Relaxed structures from a DFT study of the reaction PH3(g) → PH2* + H* (dissociative adsorption) at the two atoms of one dimer (bare Ge and bare Ge) on clean Si0.5Ge0.5(001)-2×1, strained to the lattice of Si (−2.0%)

They can include metastable forms and reference structures, such as a clean host or a free molecule. Learned potentials proposed many of the starting structures, and made any amorphous part.

A slab (Ge57H35PSi55), relaxed in r2SCAN+rVV10 with the first 64 atoms held:
148
Lattice="15.3748 0 0 0 15.3748 0 0 0 25" pbc="T T F"
H 1.922 0.803 6.033
H 5.766 0.766 6
H 9.609 0.803 6.033
H 13.453 0.766 6
H 1.922 3.04 6.033
H 9.609 3.04 6.033
H 5.766 3.078 6
H 13.453 3.078 6
H 1.922 4.647 6.033
H 5.766 4.647 6.033
H 9.609 4.61 6
H 13.453 4.61 6
H 1.922 6.884 6.033
H 5.766 6.884 6.033
H 9.609 6.921 6
H 13.453 6.921 6
H 1.922 8.453 6
H 5.766 8.453 6
H 9.609 8.453 6
H 13.453 8.491 6.033
H 13.453 10.728 6.033
H 1.922 10.765 6
H 5.766 10.765 6
H 9.609 10.765 6
H 1.922 12.335 6.033
H 5.766 12.335 6.033
H 9.609 12.297 6
H 13.453 12.335 6.033
H 1.922 14.571 6.033
H 5.766 14.571 6.033
H 9.609 14.609 6
H 13.453 14.571 6.033
Si 1.922 1.922 7.018
Ge 5.766 1.922 7.018
Si 9.609 1.922 7.018
Ge 13.453 1.922 7.018
Si 1.922 5.766 7.018
Si 5.766 5.766 7.018
Ge 9.609 5.766 7.018
Ge 13.453 5.766 7.018
Ge 1.922 9.609 7.018
Ge 5.766 9.609 7.018
Ge 9.609 9.609 7.018
Si 13.453 9.609 7.018
Si 1.922 13.453 7.018
Si 5.766 13.453 7.018
Ge 9.609 13.453 7.018
Si 13.453 13.453 7.018
Si 0 1.922 8.424
Ge 3.844 1.922 8.424
Si 7.687 1.922 8.424
Ge 11.531 1.922 8.424
Ge 0 5.766 8.424
Si 3.844 5.766 8.424
Ge 7.687 5.766 8.424
Ge 11.531 5.766 8.424
Ge 0 9.609 8.424
Si 3.844 9.609 8.424
Si 7.687 9.609 8.424
Si 11.531 9.609 8.424
Ge 0 13.453 8.424
Ge 3.844 13.453 8.424
Si 7.687 13.453 8.424
Si 11.531 13.453 8.424
Si 7.67 0 9.788
Si 15.316 0.028 9.815
Ge 7.683 3.82 9.84
Si 11.604 3.846 9.832
Ge 15.335 3.814 9.843
Si 3.898 3.867 9.788
Ge 3.829 7.689 9.819
Ge 11.535 7.716 9.843
Si 15.341 7.686 9.826
Ge 3.881 11.502 9.835
Si 7.697 11.528 9.768
Si 11.558 11.53 9.777
Si 15.365 11.533 9.813
Ge 3.832 -0.001 9.87
Ge 7.659 7.714 9.852
Ge 11.553 15.346 9.854
Si 1.848 0.03 11.146
Ge 1.983 3.814 11.144
Si 1.867 7.719 11.141
Si 1.906 11.511 11.114
Si 9.62 11.53 11.078
Si 9.569 15.358 11.142
Ge 9.675 3.819 11.184
Si 9.599 7.737 11.183
Ge 5.752 3.842 11.316
Si 13.447 3.818 11.307
Ge 5.729 7.699 11.347
Ge 13.466 7.71 11.322
Ge 5.838 11.519 11.294
Ge 13.468 11.544 11.27
Ge 5.787 15.365 11.31
Si 13.464 15.373 11.303
Si 9.587 13.427 12.431
Si 1.921 1.896 12.526
Si 9.597 1.866 12.518
Ge 1.918 5.791 12.532
Si 1.9 9.632 12.467
Si 9.591 9.655 12.471
Ge 1.9 13.446 12.489
Ge 9.622 5.813 12.568
Si 13.434 1.912 12.69
Si 13.473 9.638 12.739
Si 13.476 13.473 12.711
Ge 5.719 1.914 12.806
Ge 13.49 5.733 12.777
Ge 5.761 5.76 12.821
Ge 5.77 9.624 12.83
Ge 5.795 13.436 12.804
Ge 0.036 1.855 14.042
Si 0.09 9.535 14
Si 7.849 9.554 14.039
Si 3.677 9.699 14.024
Ge 11.445 9.751 14.014
Ge 11.443 13.281 13.98
Si 7.868 13.529 14.014
Ge 7.783 1.775 14.111
Si 3.691 1.999 14.081
Ge 11.463 2.029 14.06
Si 0.097 5.898 14.115
Si 3.745 13.283 14.064
Si 0.039 13.562 14.063
Ge 3.76 5.638 14.215
Ge 11.499 5.613 14.192
Ge 7.766 5.927 14.202
Si 0.955 3.878 14.847
Si 2.796 7.697 14.815
Si 0.931 11.554 14.781
Ge 10.576 7.7 14.939
Ge 2.855 15.313 14.879
Ge 10.539 15.33 14.857
Ge 8.719 3.841 14.974
Si 8.561 11.545 15.046
Si 0.567 7.755 15.513
Ge 3.209 11.488 15.638
Si 8.253 15.277 15.581
Ge 3.212 3.745 15.748
Si 11.018 3.777 15.674
Ge 8.214 7.828 15.747
Ge 10.982 11.534 15.722
Ge 0.474 15.36 15.686
H 5.951 11.609 16.843
P 7.359 11.582 16.991
H 7.59 12.681 17.839
H 7.542 10.487 17.855

A slab (Ge57H35PSi55), relaxed in r2SCAN+rVV10 with the first 64 atoms held:
148
Lattice="15.3748 0 0 0 15.3748 0 0 0 25" pbc="T T F"
H 1.922 0.803 6.033
H 5.766 0.766 6
H 9.609 0.803 6.033
H 13.453 0.766 6
H 1.922 3.04 6.033
H 9.609 3.04 6.033
H 5.766 3.078 6
H 13.453 3.078 6
H 1.922 4.647 6.033
H 5.766 4.647 6.033
H 9.609 4.61 6
H 13.453 4.61 6
H 1.922 6.884 6.033
H 5.766 6.884 6.033
H 9.609 6.921 6
H 13.453 6.921 6
H 1.922 8.453 6
H 5.766 8.453 6
H 9.609 8.453 6
H 13.453 8.491 6.033
H 13.453 10.728 6.033
H 1.922 10.765 6
H 5.766 10.765 6
H 9.609 10.765 6
H 1.922 12.335 6.033
H 5.766 12.335 6.033
H 9.609 12.297 6
H 13.453 12.335 6.033
H 1.922 14.571 6.033
H 5.766 14.571 6.033
H 9.609 14.609 6
H 13.453 14.571 6.033
Si 1.922 1.922 7.018
Ge 5.766 1.922 7.018
Si 9.609 1.922 7.018
Ge 13.453 1.922 7.018
Si 1.922 5.766 7.018
Si 5.766 5.766 7.018
Ge 9.609 5.766 7.018
Ge 13.453 5.766 7.018
Ge 1.922 9.609 7.018
Ge 5.766 9.609 7.018
Ge 9.609 9.609 7.018
Si 13.453 9.609 7.018
Si 1.922 13.453 7.018
Si 5.766 13.453 7.018
Ge 9.609 13.453 7.018
Si 13.453 13.453 7.018
Si 0 1.922 8.424
Ge 3.844 1.922 8.424
Si 7.687 1.922 8.424
Ge 11.531 1.922 8.424
Ge 0 5.766 8.424
Si 3.844 5.766 8.424
Ge 7.687 5.766 8.424
Ge 11.531 5.766 8.424
Ge 0 9.609 8.424
Si 3.844 9.609 8.424
Si 7.687 9.609 8.424
Si 11.531 9.609 8.424
Ge 0 13.453 8.424
Ge 3.844 13.453 8.424
Si 7.687 13.453 8.424
Si 11.531 13.453 8.424
Si 7.668 0 9.789
Si 15.315 0.029 9.815
Ge 7.681 3.82 9.837
Si 11.607 3.847 9.828
Ge 15.334 3.814 9.842
Si 3.896 3.867 9.786
Ge 3.83 7.689 9.818
Ge 11.538 7.721 9.842
Si 15.343 7.685 9.825
Ge 3.882 11.502 9.836
Si 7.699 11.528 9.771
Si 11.555 11.531 9.781
Si 15.367 11.533 9.813
Ge 7.661 7.713 9.852
Ge 11.55 15.341 9.858
Ge 3.83 15.373 9.869
Si 1.846 0.029 11.146
Ge 1.981 3.814 11.142
Si 1.869 7.718 11.139
Si 1.908 11.512 11.116
Si 9.618 11.532 11.092
Si 9.564 15.357 11.149
Ge 9.677 3.827 11.173
Si 9.604 7.739 11.183
Si 13.463 0.002 11.303
Ge 5.748 3.842 11.311
Si 13.447 3.817 11.305
Ge 5.729 7.697 11.346
Ge 13.469 7.703 11.321
Ge 5.84 11.518 11.296
Ge 13.469 11.544 11.27
Ge 5.784 15.363 11.309
Si 1.918 1.897 12.524
Si 9.6 1.874 12.501
Ge 1.913 5.789 12.53
Si 1.905 9.629 12.466
Si 9.6 9.656 12.488
Ge 1.902 13.448 12.491
Si 9.584 13.425 12.459
Ge 9.62 5.82 12.554
Si 13.423 1.914 12.692
Si 13.488 9.634 12.733
Si 13.488 13.475 12.708
Ge 5.718 1.914 12.801
Ge 13.477 5.728 12.778
Ge 5.761 5.759 12.816
Ge 5.767 9.623 12.829
Ge 5.788 13.434 12.806
Ge 0.031 1.854 14.04
Si 0.097 9.538 13.999
Si 3.677 9.701 14.03
Ge 11.468 9.722 14.016
Ge 11.462 13.304 13.988
Ge 7.805 1.782 14.061
Si 3.69 1.99 14.075
Ge 11.449 2.057 14.057
Si 0.091 5.9 14.112
Si 7.826 9.539 14.075
Si 3.742 13.274 14.074
Si 7.831 13.541 14.069
Si 0.043 13.559 14.067
Ge 3.759 5.641 14.207
Ge 11.483 5.576 14.187
Ge 7.793 5.92 14.15
Si 0.943 3.878 14.85
Si 2.793 7.698 14.814
Si 8.724 11.54 14.806
Si 0.946 11.555 14.776
Ge 10.587 7.675 14.937
Ge 2.853 15.305 14.881
Ge 10.542 15.348 14.856
Ge 8.602 3.831 15.147
Si 0.565 7.756 15.513
Si 8.256 15.317 15.588
Ge 3.206 3.743 15.73
Si 11.017 3.771 15.724
Ge 3.218 11.484 15.656
Ge 11 11.528 15.69
Ge 0.472 15.36 15.687
Ge 8.224 7.794 15.755
H 6.031 3.708 17.138
P 7.441 3.728 17.233
H 7.687 2.603 18.042
H 7.645 4.782 18.143
